Relaxed structures: Pnnm FeAs2(101) on Fdd2 Ba3P4(110)

2 cells of FeAs2(101) on 1 of Ba3P4(110), with [10-1] along [001]; the film is strained by +3.5% and −1.4% in the plane and −0.4% along its normal. The learned potential PET-MAD placed the film on the substrate, for up to three pairs of terminations. DFT then relaxed up to 6 Å on each side of the interface, with the rest of the substrate held and the rest of the film rigid, and the same atoms of each slab alone.

The interface (72 As, 24 Ba, 36 Fe and 32 P atoms), relaxed in r2SCAN+rVV10:
164
Lattice="6.1838 0 0 0 11.7431 0 0 0 60.48" pbc="T T F"
P 0.297 8.518 7.84
Ba 1.533 5.775 8.564
Ba 0.134 11.534 8.553
P 6.12 2.965 9.466
P 4.807 4.76 9.522
P 1.632 8.858 9.537
Ba 4.671 8.109 10.365
Ba 3.097 2.466 10.716
P 4.7 11.541 11.203
P 6.155 1.508 11.262
P 1.533 7.465 11.387
Ba 1.596 10.559 12.343
Ba 0.042 4.645 12.436
P 0.13 7.81 13.089
P 3.222 3.838 13.556
Ba 3.145 7.019 14.195
Ba 4.691 1.049 14.316
P 1.676 0.127 15.315
P 4.6 4.169 15.267
P 3.054 10.128 15.338
Ba 1.549 3.485 16.197
Ba 0.003 9.356 16.197
P 4.6 2.8 17.128
P 1.676 6.842 17.08
P 3.054 8.584 17.056
Ba 4.691 5.92 18.079
Ba 3.145 11.694 18.199
P 3.222 3.132 18.838
P 0.13 10.903 19.306
Ba 0.053 2.341 19.944
Ba 1.599 8.114 20.065
P 1.508 11.234 21.016
P 6.146 5.45 21.087
P 4.768 7.192 21.064
Ba 3.095 4.678 21.946
Ba 4.641 10.55 21.946
P 4.768 2.164 22.829
P 6.146 3.906 22.805
P 1.508 9.865 22.877
Ba 1.599 1.242 23.828
Ba 0.053 7.016 23.948
P 0.13 10.197 24.587
P 3.203 6.189 25.054
Ba 3.169 9.36 25.622
Ba 4.67 3.424 25.825
P 3.049 0.757 26.759
P 4.615 6.532 26.75
P 1.599 2.465 26.878
Ba 0.022 11.612 27.604
Ba 1.504 5.791 27.717
P 1.766 9.179 28.434
P 3.038 10.974 28.46
P 4.646 5.249 28.622
Ba 4.863 8.509 29.517
Ba 3.183 2.248 29.669
P 3.192 6 30.229
As 6.042 11.722 31.781
As 6.114 5.837 31.949
As 2.951 10.465 31.921
As 2.97 4.492 31.96
Fe 3.875 6.636 32.296
Fe 3.889 0.72 32.394
Fe 0.78 3.804 32.408
Fe 0.789 9.687 32.364
As 1.675 1.598 32.602
As 4.863 2.859 32.627
As 1.711 7.536 32.593
As 4.801 8.788 32.654
As 4.657 5.855 34.346
As 1.541 4.546 34.413
As 1.551 10.422 34.372
As 4.661 11.722 34.377
Fe 2.39 0.811 34.784
Fe 5.482 3.71 34.778
Fe 2.418 6.688 34.779
Fe 5.493 9.581 34.779
As 0.193 1.592 35.23
As 3.287 2.924 35.22
As 0.211 7.46 35.209
As 3.287 8.804 35.23
As 3.247 0.002 36.831
As 0.143 4.532 36.838
As 3.247 5.873 36.831
As 0.143 10.403 36.838
Fe 1.009 0.798 37.284
Fe 4.1 3.734 37.283
Fe 1.009 6.669 37.284
Fe 4.1 9.606 37.283
As 4.954 1.596 37.732
As 1.87 2.936 37.728
As 4.954 7.468 37.732
As 1.87 8.808 37.728
As 1.825 0.002 39.334
As 4.906 4.532 39.341
As 1.825 5.873 39.334
As 4.906 10.403 39.341
Fe 5.772 0.798 39.787
Fe 2.678 3.734 39.786
Fe 5.772 6.669 39.787
Fe 2.678 9.606 39.786
As 3.532 1.596 40.235
As 0.449 2.936 40.231
As 3.532 7.468 40.235
As 0.449 8.808 40.231
As 0.404 0.002 41.837
As 3.484 4.532 41.844
As 0.404 5.873 41.837
As 3.484 10.403 41.844
Fe 4.35 0.798 42.29
Fe 1.256 3.734 42.288
Fe 4.35 6.669 42.29
Fe 1.256 9.606 42.288
As 2.111 1.596 42.738
As 5.211 2.936 42.734
As 2.111 7.468 42.738
As 5.211 8.808 42.734
As 5.166 0.002 44.34
As 2.063 4.532 44.347
As 5.166 5.873 44.34
As 2.063 10.403 44.347
Fe 2.928 0.798 44.793
Fe 6.019 3.734 44.791
Fe 2.928 6.669 44.793
Fe 6.019 9.606 44.791
As 0.689 1.596 45.241
As 3.789 2.936 45.237
As 0.689 7.468 45.241
As 3.789 8.808 45.237
As 3.744 0.002 46.842
As 0.641 4.532 46.85
As 3.744 5.873 46.842
As 0.641 10.403 46.85
Fe 1.507 0.798 47.296
Fe 4.597 3.734 47.294
Fe 1.507 6.669 47.296
Fe 4.597 9.606 47.294
As 5.451 1.596 47.744
As 2.368 2.936 47.74
As 5.451 7.468 47.744
As 2.368 8.808 47.74
As 5.393 4.539 49.365
As 2.304 5.864 49.359
As 5.393 10.41 49.365
As 2.304 11.736 49.359
Fe 0.118 0.783 49.758
Fe 3.208 3.751 49.757
Fe 0.118 6.655 49.758
Fe 3.208 9.622 49.757
As 4.05 1.6 50.219
As 0.957 2.934 50.218
As 4.05 7.471 50.219
As 0.957 8.805 50.218
As 3.84 4.548 52.065
As 0.75 5.861 52.059
As 3.84 10.42 52.065
As 0.75 11.732 52.059
Fe 4.72 0.864 52.267
Fe 1.629 3.673 52.267
Fe 4.72 6.736 52.267
Fe 1.629 9.545 52.267
As 2.565 1.641 52.666
As 5.657 2.898 52.667
As 2.565 7.512 52.666
As 5.657 8.77 52.667

The strained slab of Pnnm FeAs2(101) alone (72 As and 36 Fe atoms), relaxed in r2SCAN+rVV10:
108
Lattice="6.1838 0 0 0 11.7431 0 0 0 34.56" pbc="T T F"
As 2.941 4.601 6.935
As 6.033 5.853 6.933
As 2.941 10.472 6.935
As 6.033 11.725 6.933
Fe 3.867 0.757 7.369
Fe 0.775 3.826 7.37
Fe 3.867 6.628 7.369
Fe 0.775 9.697 7.37
As 1.673 1.633 7.591
As 4.765 2.949 7.591
As 1.673 7.505 7.591
As 4.765 8.82 7.591
As 4.656 0.017 9.365
As 1.561 4.565 9.368
As 4.656 5.889 9.365
As 1.561 10.436 9.367
Fe 2.406 0.837 9.782
Fe 5.497 3.744 9.782
Fe 2.406 6.708 9.782
Fe 5.497 9.616 9.782
As 0.213 1.629 10.204
As 3.304 2.953 10.202
As 0.213 7.501 10.204
As 3.304 8.824 10.202
As 3.244 0.026 11.823
As 0.141 4.556 11.83
As 3.244 5.898 11.823
As 0.141 10.428 11.83
Fe 1.006 0.822 12.276
Fe 4.097 3.759 12.274
Fe 1.006 6.694 12.276
Fe 4.097 9.63 12.274
As 4.951 1.621 12.724
As 1.867 2.961 12.72
As 4.951 7.492 12.724
As 1.867 8.832 12.72
As 1.822 0.026 14.325
As 4.903 4.556 14.333
As 1.822 5.898 14.325
As 4.903 10.428 14.333
Fe 5.769 0.822 14.779
Fe 2.675 3.759 14.777
Fe 5.769 6.694 14.779
Fe 2.675 9.63 14.777
As 3.529 1.621 15.227
As 0.446 2.961 15.223
As 3.529 7.492 15.227
As 0.446 8.832 15.223
As 0.401 0.026 16.828
As 3.481 4.556 16.836
As 0.401 5.898 16.828
As 3.481 10.428 16.836
Fe 4.347 0.822 17.281
Fe 1.254 3.759 17.28
Fe 4.347 6.694 17.281
Fe 1.254 9.63 17.28
As 2.108 1.621 17.73
As 5.208 2.961 17.726
As 2.108 7.492 17.73
As 5.208 8.832 17.726
As 5.163 0.026 19.331
As 2.06 4.556 19.338
As 5.163 5.898 19.331
As 2.06 10.428 19.338
Fe 2.925 0.822 19.784
Fe 6.016 3.759 19.783
Fe 2.925 6.694 19.784
Fe 6.016 9.63 19.783
As 0.686 1.621 20.232
As 3.787 2.961 20.229
As 0.686 7.492 20.232
As 3.787 8.832 20.229
As 3.741 0.026 21.834
As 0.638 4.556 21.841
As 3.741 5.898 21.834
As 0.638 10.428 21.841
Fe 1.504 0.822 22.287
Fe 4.594 3.759 22.286
Fe 1.504 6.694 22.287
Fe 4.594 9.63 22.286
As 5.448 1.621 22.735
As 2.365 2.961 22.731
As 5.448 7.492 22.735
As 2.365 8.832 22.731
As 2.301 0.017 24.351
As 5.39 4.563 24.356
As 2.301 5.889 24.351
As 5.39 10.435 24.356
Fe 3.205 3.775 24.749
Fe 3.205 9.647 24.749
Fe 0.115 0.808 24.75
Fe 0.115 6.679 24.75
As 4.047 1.625 25.21
As 0.954 2.958 25.21
As 4.047 7.496 25.21
As 0.954 8.83 25.21
As 0.747 0.014 27.051
As 3.837 4.573 27.056
As 0.747 5.885 27.051
As 3.837 10.444 27.056
Fe 4.717 0.889 27.259
Fe 1.626 3.698 27.259
Fe 4.717 6.76 27.259
Fe 1.626 9.569 27.259
As 2.562 1.665 27.657
As 5.654 2.923 27.659
As 2.562 7.537 27.657
As 5.654 8.794 27.659
